Relaxed structures: P63/m Ti3Se4(11-20) on Im-3m Nb(110)

2 cells of Ti3Se4(11-20) on 16 of Nb(110), with [0001] along [3-31]; the film is strained by +2.6% and −1.8% in the plane and −0.1% along its normal. The learned potential PET-MAD placed the film on the substrate, for up to three pairs of terminations. DFT then relaxed up to 6 Å on each side of the interface, with the rest of the substrate held and the rest of the film rigid, and the same atoms of each slab alone.

The interface (80 Nb, 48 Se and 36 Ti atoms), relaxed in r2SCAN+rVV10:
164
Lattice="-4.7548 5.3795 0 -13.3135 -10.759 0 0 0 38.4" pbc="T T F"
Nb -14.267 -8.073 6.716
Nb -11.414 -8.073 6.716
Nb -15.218 -5.383 6.716
Nb -12.365 -5.383 6.716
Nb -9.512 -5.383 6.716
Nb -13.316 -2.694 6.716
Nb -10.463 -2.694 6.716
Nb -7.61 -2.694 6.716
Nb -4.757 -2.694 6.716
Nb -11.414 -0.004 6.716
Nb -8.561 -0.004 6.716
Nb -5.708 -0.004 6.716
Nb -2.855 -0.004 6.716
Nb -6.659 2.686 6.716
Nb -3.806 2.686 6.716
Nb -4.757 5.376 6.716
Nb -12.365 -9.416 8.941
Nb -16.169 -6.726 8.941
Nb -13.316 -6.726 8.941
Nb -10.463 -6.726 8.941
Nb -14.267 -4.036 8.941
Nb -11.414 -4.036 8.941
Nb -8.561 -4.036 8.941
Nb -5.708 -4.036 8.941
Nb -12.365 -1.346 8.941
Nb -9.512 -1.346 8.941
Nb -6.659 -1.346 8.941
Nb -3.806 -1.346 8.941
Nb -7.61 1.343 8.941
Nb -4.757 1.343 8.941
Nb -1.904 1.343 8.941
Nb -5.708 4.033 8.941
Nb -14.265 -8.069 11.288
Nb -11.412 -8.069 11.288
Nb -15.216 -5.379 11.288
Nb -12.363 -5.379 11.288
Nb -9.51 -5.38 11.288
Nb -6.657 -5.379 11.288
Nb -13.313 -2.69 11.288
Nb -10.461 -2.69 11.288
Nb -7.608 -2.69 11.288
Nb -4.755 -2.69 11.288
Nb -8.559 0 11.288
Nb -5.706 0 11.288
Nb -2.853 0 11.288
Nb 0 0 11.288
Nb -6.657 2.69 11.288
Nb -3.804 2.69 11.288
Nb -11.477 -4.046 13.448
Nb -10.565 -6.737 13.544
Nb -8.514 -4.025 13.498
Nb -12.393 -1.364 13.475
Nb -9.414 -1.234 13.514
Nb -13.39 -6.788 13.621
Nb -16.186 -6.701 13.643
Nb -14.357 -4.088 13.592
Nb -5.643 -3.992 13.588
Nb -6.608 -1.347 13.64
Nb -3.75 -1.319 13.638
Nb -12.412 -9.431 13.673
Nb -1.907 1.321 13.667
Nb -7.561 1.352 13.672
Nb -4.74 1.364 13.653
Nb -5.709 4.022 13.672
Nb -10.338 -2.578 15.499
Nb -9.628 -5.312 15.68
Nb -13.394 -2.701 15.683
Nb -6.689 -5.383 15.775
Nb -12.543 -5.482 15.875
Nb -4.732 -2.684 15.932
Nb -5.643 -0.006 15.939
Nb -3.727 2.782 15.923
Nb -14.301 -8.088 16.004
Nb -11.462 -8.144 16.017
Nb -7.556 -2.62 15.98
Nb -8.512 0.011 16.136
Nb -2.842 -0.009 16.063
Nb -0.041 -0.033 16.059
Nb -6.68 2.629 16.103
Nb -15.275 -5.37 16.161
Se -11.141 -3.923 17.465
Se -8.378 -6.432 17.632
Se -5.843 -4.131 17.934
Se -4.379 1.338 17.988
Ti -8.692 -4.031 18.123
Ti -10.845 -6.35 18.25
Ti -10.772 -1.517 18.154
Se -1.656 -1.091 18.169
Ti -13.534 -3.502 18.33
Se -8.324 -1.563 18.429
Se -13.501 -6.078 18.629
Ti -3.679 -2.708 18.563
Ti -6.328 -0.163 18.649
Se -11.256 -8.836 18.75
Ti -3.325 -0.07 19.937
Ti -5.699 2.573 19.932
Se -14.627 -9.237 20.146
Se -16.97 -6.594 20.162
Se -9.762 -5.092 20.228
Se -12.095 -2.444 20.233
Se -5.212 -1.696 20.365
Se -7.653 1.051 20.414
Ti -9.868 -7.61 20.718
Ti -12.281 -4.925 20.751
Ti -12.297 -9.646 21.11
Ti -14.643 -6.94 21.114
Se -12.17 -7.211 21.824
Se -14.561 -4.519 21.83
Se -2.074 -1.377 21.817
Se -4.459 1.306 21.821
Ti -1.957 1.049 22.584
Ti -4.339 3.742 22.594
Ti -4.468 -1.004 22.942
Ti -6.845 1.686 22.942
Se -8.888 -6.838 23.079
Se -11.265 -4.149 23.079
Se -12.886 -10.059 23.537
Se -15.264 -7.369 23.537
Ti -10.803 -8.424 23.692
Ti -13.181 -5.735 23.692
Se -4.489 -3.384 23.796
Se -6.866 -0.695 23.796
Se -3.12 0.172 24.783
Se -5.498 2.862 24.783
Ti -10.12 -5.538 24.885
Ti -12.498 -2.849 24.885
Se -8.033 -3.91 25.045
Se -10.41 -1.22 25.045
Se -12.032 -7.132 25.499
Se -14.41 -4.442 25.499
Ti -3.147 -2.207 25.637
Ti -5.524 0.483 25.637
Ti -5.675 -4.266 25.995
Ti -8.053 -1.577 25.995
Se -8.747 -6.763 26.775
Se -11.125 -4.073 26.775
Se -5.495 -1.801 26.761
Se -7.873 0.888 26.761
Ti -8.575 -4.289 27.541
Ti -10.953 -1.6 27.541
Ti -11.15 -6.464 27.831
Ti -13.528 -3.774 27.831
Se -2.1 -1.303 27.864
Se -4.477 1.387 27.864
Se -11.29 -8.97 28.431
Se -13.668 -6.28 28.431
Se -6.183 -4.619 28.485
Se -8.561 -1.929 28.485
Ti -4.027 -2.891 28.62
Ti -6.404 -0.201 28.62
Ti -3.316 0.012 29.527
Ti -5.693 2.702 29.527
Se -9.864 -5.33 29.746
Se -12.241 -2.641 29.746
Ti -9.998 -7.831 30.25
Ti -12.376 -5.141 30.25
Se -5.067 -1.422 30.431
Se -7.445 1.267 30.431
Ti -12.133 -9.669 30.644
Ti -14.511 -6.979 30.644
Se -1.395 1.219 30.617
Se -3.772 3.909 30.617
Se -12.16 -7.322 31.751
Se -14.537 -4.632 31.751

The strained slab of P63/m Ti3Se4(11-20) alone (48 Se and 36 Ti atoms), relaxed in r2SCAN+rVV10:
84
Lattice="-4.7548 5.3795 0 -13.3135 -10.759 0 0 0 28" pbc="T T F"
Se -8.793 -6.589 6.505
Se -11.17 -3.899 6.505
Se -6.272 -4.397 7.607
Ti -8.833 -4.248 7.612
Se -8.65 -1.708 7.605
Ti -11.21 -1.557 7.612
Se -2.589 -1.785 7.796
Se -4.968 0.904 7.795
Ti -10.985 -6.113 7.916
Ti -13.362 -3.423 7.916
Se -11.104 -8.603 8.535
Se -13.481 -5.913 8.535
Ti -4.309 -3.216 8.709
Ti -6.683 -0.531 8.708
Ti -3.622 -0.315 9.646
Ti -5.997 2.375 9.645
Se -9.715 -5.011 9.77
Se -12.092 -2.321 9.77
Se -1.468 1.434 9.816
Se -3.845 4.124 9.816
Se -5.54 -1.906 10.401
Se -7.915 0.784 10.397
Ti -9.848 -7.509 10.474
Ti -12.225 -4.819 10.474
Ti -12.354 -9.638 10.761
Ti -14.732 -6.948 10.761
Se -12.221 -7.188 11.517
Se -14.599 -4.498 11.517
Se -2.161 -1.403 11.516
Se -4.538 1.287 11.516
Ti -1.993 1.058 12.291
Ti -4.37 3.747 12.291
Ti -4.514 -0.998 12.652
Ti -6.892 1.692 12.652
Se -8.934 -6.832 12.79
Se -11.312 -4.143 12.79
Se -12.933 -10.053 13.248
Se -15.31 -7.363 13.248
Ti -10.85 -8.418 13.403
Ti -13.227 -5.729 13.403
Se -4.535 -3.378 13.506
Se -6.913 -0.688 13.506
Se -3.167 0.178 14.493
Se -5.545 2.868 14.493
Ti -10.167 -5.532 14.596
Ti -12.544 -2.843 14.596
Se -8.08 -3.903 14.755
Se -10.457 -1.214 14.755
Se -12.079 -7.125 15.21
Se -14.456 -4.436 15.21
Ti -3.193 -2.201 15.348
Ti -5.571 0.489 15.348
Ti -5.722 -4.26 15.706
Ti -8.099 -1.57 15.706
Se -8.794 -6.757 16.486
Se -11.171 -4.067 16.486
Se -5.542 -1.795 16.472
Se -7.919 0.895 16.472
Ti -8.622 -4.283 17.252
Ti -10.999 -1.593 17.252
Ti -11.197 -6.458 17.542
Ti -13.575 -3.768 17.542
Se -2.147 -1.297 17.575
Se -4.524 1.393 17.575
Se -11.337 -8.963 18.141
Se -13.714 -6.274 18.141
Se -6.23 -4.613 18.196
Se -8.607 -1.923 18.196
Ti -4.074 -2.884 18.331
Ti -6.451 -0.195 18.331
Ti -3.362 0.019 19.238
Ti -5.74 2.708 19.238
Se -9.911 -5.324 19.456
Se -12.288 -2.634 19.456
Ti -10.045 -7.825 19.961
Ti -12.423 -5.135 19.961
Se -5.114 -1.416 20.142
Se -7.491 1.274 20.142
Se -1.442 1.225 20.327
Se -3.819 3.915 20.327
Ti -12.18 -9.663 20.355
Ti -14.557 -6.973 20.355
Se -12.206 -7.315 21.462
Se -14.584 -4.626 21.462
